Relaxed structures: P63/mmc La(0001) on P3121 GaPO4(0001)

7 cells of La(0001) on 4 of GaPO4(0001), with [1-540] along [2-1-10]; the film is strained by −2.4% and −2.4% in the plane and +3.4% along its normal. The learned potential PET-MAD placed the film on the substrate, for up to three pairs of terminations. DFT then relaxed up to 6 Å on each side of the interface, with the rest of the substrate held and the rest of the film rigid, and the same atoms of each slab alone.

The interface (Ga24La28O96P24), relaxed in r2SCAN+rVV10:
172
Lattice="-4.8423 8.3872 0 -4.8423 -8.3872 0 0 0 46.08" pbc="T T F"
O -3.885 -2.095 7.022
O -1.464 2.099 7.022
O -6.316 2.332 7.275
O -3.895 6.525 7.275
O -4.115 -6.561 8.304
P -5.679 -6.438 8.321
O -1.693 -2.368 8.304
P -3.258 -2.245 8.321
Ga -7.645 3.088 8.29
Ga -5.223 7.281 8.29
O -6.507 -2.677 8.39
O -4.086 1.517 8.39
P -7.957 -2.513 8.481
P -5.536 1.681 8.481
O -6.322 0.438 8.946
O -3.901 4.631 8.946
O -3.637 -3.768 8.962
O -1.215 0.425 8.962
O -6.059 -5.518 9.506
O -3.638 -1.324 9.506
O -8.521 -1.362 9.583
O -6.099 2.831 9.583
Ga -5.096 -4.139 10.2
Ga -2.675 0.055 10.2
Ga -7.442 -0.014 10.291
Ga -5.021 4.179 10.291
O -6.072 -2.844 10.974
O -8.468 1.325 10.974
O -3.651 1.35 10.974
O -6.047 5.518 10.974
O -4.105 -4.752 11.679
O -1.684 -0.558 11.679
O -6.518 -0.537 11.772
O -4.097 3.657 11.772
P -3.514 -6.086 12.161
P -5.935 -1.893 12.161
P -1.093 -1.892 12.161
P -3.514 2.301 12.161
O -4.468 -1.696 12.554
O -6.889 2.497 12.554
O -2.047 2.497 12.554
O -4.468 6.691 12.554
O -4.245 -6.685 13.367
O -6.666 -2.492 13.367
O -1.823 -2.492 13.367
O -4.245 1.702 13.367
Ga -3.517 -2.295 14
Ga -5.938 1.898 14
Ga -1.096 1.898 14
Ga -3.517 6.092 14
O -4.194 -3.86 14.633
O -6.615 0.333 14.633
O -1.773 0.333 14.633
O -4.194 4.527 14.633
O -5.982 -5.366 15.446
O -8.403 -1.172 15.446
O -3.561 -1.172 15.446
O -5.982 3.021 15.446
P -5.078 -4.194 15.839
P -7.499 0 15.839
P -2.657 0 15.839
P -5.078 4.194 15.839
O -5.982 -3.021 16.231
O -8.403 1.172 16.231
O -3.561 1.172 16.231
O -5.982 5.366 16.231
O -4.194 -4.527 17.044
O -6.615 -0.333 17.044
O -1.773 -0.333 17.044
O -4.194 3.86 17.044
Ga -3.517 -6.092 17.677
Ga -5.938 -1.898 17.677
Ga -1.096 -1.898 17.677
Ga -3.517 2.295 17.677
O -4.245 -1.702 18.31
O -6.666 2.492 18.31
O -1.823 2.492 18.31
O -4.245 6.685 18.31
O -4.468 -6.691 19.123
O -6.889 -2.497 19.123
O -2.047 -2.497 19.123
O -4.468 1.696 19.123
P -3.514 -2.301 19.516
P -5.935 1.893 19.516
P -1.093 1.892 19.516
P -3.514 6.086 19.516
O -4.077 -3.67 19.909
O -6.498 0.524 19.909
O -1.656 0.524 19.909
O -4.077 4.718 19.909
O -6.089 -5.562 20.721
O -8.51 -1.369 20.721
O -3.668 -1.369 20.721
O -6.089 2.825 20.721
Ga -5.072 -4.194 21.354
Ga -7.493 0 21.354
Ga -2.65 0 21.354
Ga -5.072 4.194 21.354
O -6.089 -2.825 21.987
O -8.51 1.369 21.987
O -3.668 1.369 21.987
O -6.089 5.562 21.987
O -4.077 -4.718 22.8
O -6.499 -0.524 22.8
O -1.656 -0.524 22.8
O -4.077 3.67 22.8
P -3.532 -6.094 23.207
P -5.966 -1.903 23.206
P -1.126 -1.904 23.208
P -3.532 2.29 23.205
O -4.503 -1.725 23.631
O -2.071 2.452 23.627
O -6.919 2.507 23.658
O -4.514 6.687 23.659
O -4.3 -6.707 24.373
O -6.725 -2.494 24.4
O -1.902 -2.538 24.363
O -4.309 1.68 24.377
Ga -3.566 -2.38 25.05
Ga -1.121 1.826 25.074
Ga -5.95 1.919 25.098
Ga -3.55 6.085 25.089
O -1.73 0.237 25.713
O -6.727 0.408 25.778
O -4.184 4.524 25.757
O -4.183 -3.874 25.908
O -6.196 -5.323 26.386
O -3.582 -1.242 26.501
O -8.396 -1.234 26.609
O -5.838 2.908 26.656
P -5.323 -4.198 26.917
P -2.716 0.021 26.871
P -7.788 0.181 26.87
P -5.174 4.305 26.921
O -8.833 1.254 27.032
O -6.229 5.374 27.018
O -3.658 1.181 27.081
O -6.146 -2.958 27.23
O -4.613 -4.599 28.244
O -2.003 -0.374 28.173
O -7.097 0.053 28.273
O -4.406 4.198 28.265
La -3.09 -2.675 28.615
La -4.997 1.598 28.935
La -7.52 -2.345 29.021
La -3.826 -6.542 29.436
La -1.797 -0.059 30.59
Ga -4.886 -1.01 30.746
La -5.603 4.286 30.713
Ga -2.724 2.852 30.836
La -5.089 -4.001 31.292
La -7.256 -0.384 32.821
La -4.148 1.241 33.027
La -6.79 3.156 33.286
La -5.252 -6.322 33.507
La -4.167 -2.247 33.547
La -3.244 4.697 33.471
La -1.047 -1.421 33.588
La -5.964 -4.086 36.438
La -2.505 -2.888 36.438
La -5.272 -0.492 36.438
La -1.814 0.707 36.438
La -8.039 1.905 36.438
La -4.581 3.103 36.438
La -3.889 6.697 36.438
La -3.887 -4.484 39.32
La -6.654 -2.088 39.32
La -3.196 -0.89 39.32
La -9.422 0.309 39.32
La -5.963 1.507 39.32
La -2.504 2.705 39.32
La -5.271 5.101 39.32

The strained slab of P63/mmc La(0001) alone (La28), relaxed in r2SCAN+rVV10:
28
Lattice="-4.8423 8.3872 0 -4.8423 -8.3872 0 0 0 23.04" pbc="T T F"
La -4.876 2.531 7.439
La -4.169 6.126 7.42
La -6.233 -4.749 7.484
La -2.715 -3.545 7.495
La -5.57 -1.13 7.483
La -2.068 0.01 7.506
La -8.282 1.278 7.465
La -5.489 -6.897 10.294
La -4.785 -3.275 10.288
La -1.318 -2.132 10.349
La -7.598 -0.894 10.312
La -4.112 0.334 10.253
La -6.903 2.66 10.342
La -3.447 3.949 10.269
La -6.279 -4.796 13.367
La -2.821 -3.598 13.367
La -5.588 -1.202 13.367
La -2.129 -0.004 13.367
La -8.355 1.194 13.367
La -4.896 2.392 13.367
La -4.204 5.987 13.367
La -4.203 -5.194 16.249
La -6.97 -2.798 16.249
La -3.511 -1.6 16.249
La -6.278 0.796 16.249
La -2.819 1.994 16.249
La -5.586 4.391 16.249
La -4.894 7.985 16.249
